Relaxed surfaces of Y2Co3Ga (P63/mmc)

Miller indices refer to the conventional cell with roughly a = 5.2 Å, c = 8.7 Å. A slab's termination, or an adsorbate's site, needn't be the most stable one. Unless it was free, the lattice is the bulk crystal's, which may come from another functional.

A (10-12) slab (18 Co, 6 Ga and 12 Y atoms, net moment 14.9 μB), relaxed in RPBE:
36
Lattice="5.2456 0 0 0 12.4296 0 0 0 24.3991" pbc="T T F"
Y 0 3.558 7.882
Y 2.623 10.331 8.324
Co 1.228 0.536 8.484
Co 4.018 0.536 8.484
Co 0 6.073 8.999
Ga 0 8.618 8.983
Ga 2.623 2.572 9.186
Y 2.623 6.755 9.283
Co 0 11.186 9.59
Co 1.275 4.384 10.25
Co 3.97 4.384 10.25
Y 0 1.795 10.653
Y 2.623 12.318 10.811
Co 1.402 9.561 11.008
Co 3.844 9.561 11.008
Y 0 6.861 11.484
Co 2.623 2.743 11.942
Ga 2.623 5.362 12.2
Ga 0 11.577 12.2
Co 2.623 7.981 12.458
Y 0 3.862 12.915
Co 1.402 1.162 13.391
Co 3.844 1.162 13.391
Y 2.623 10.835 13.588
Y 0 8.928 13.746
Co 1.275 6.339 14.149
Co 3.97 6.339 14.149
Co 0 11.967 14.809
Y 2.623 3.969 15.116
Ga 2.623 8.152 15.213
Ga 0 2.106 15.416
Co 0 4.65 15.4
Co 1.228 10.187 15.915
Co 4.018 10.187 15.915
Y 2.623 0.393 16.075
Y 0 7.166 16.517

A (10-12) slab with N added as an adsorbate (18 Co, 6 Ga, 1 N and 12 Y atoms, net moment 12.7 μB), relaxed in RPBE with the first 23 atoms held:
37
Lattice="5.2456 0 0 0 12.4296 0 0 0 24.3991" pbc="T T F"
Y 0 3.558 6.632
Y 2.623 10.331 7.074
Co 1.228 0.536 7.234
Co 4.018 0.536 7.234
Co 0 6.073 7.749
Ga 0 8.618 7.733
Ga 2.623 2.572 7.936
Y 2.623 6.755 8.033
Co 0 11.186 8.34
Co 1.275 4.384 9
Co 3.97 4.384 9
Y 0 1.795 9.403
Y 2.623 12.318 9.561
Co 1.402 9.561 9.758
Co 3.844 9.561 9.758
Y 0 6.861 10.234
Co 2.623 2.743 10.692
Ga 2.623 5.362 10.95
Ga 0 11.577 10.95
Co 2.623 7.981 11.208
Y 0 3.862 11.665
Co 1.402 1.162 12.141
Co 3.844 1.162 12.141
Y 2.64 10.845 12.362
Y 0.017 8.931 12.478
Co 1.312 6.291 12.959
Co 3.95 6.284 12.961
Co 5.23 11.945 13.542
Y 2.611 3.751 13.777
Ga 2.657 8.154 13.939
Ga 5.213 2.083 14.122
Co 5.239 4.706 14.159
Co 1.329 10.062 14.749
Co 3.976 10.132 14.774
Y 2.409 0.219 14.959
N 0.086 11.259 15.214
Y 0.033 7.316 15.291
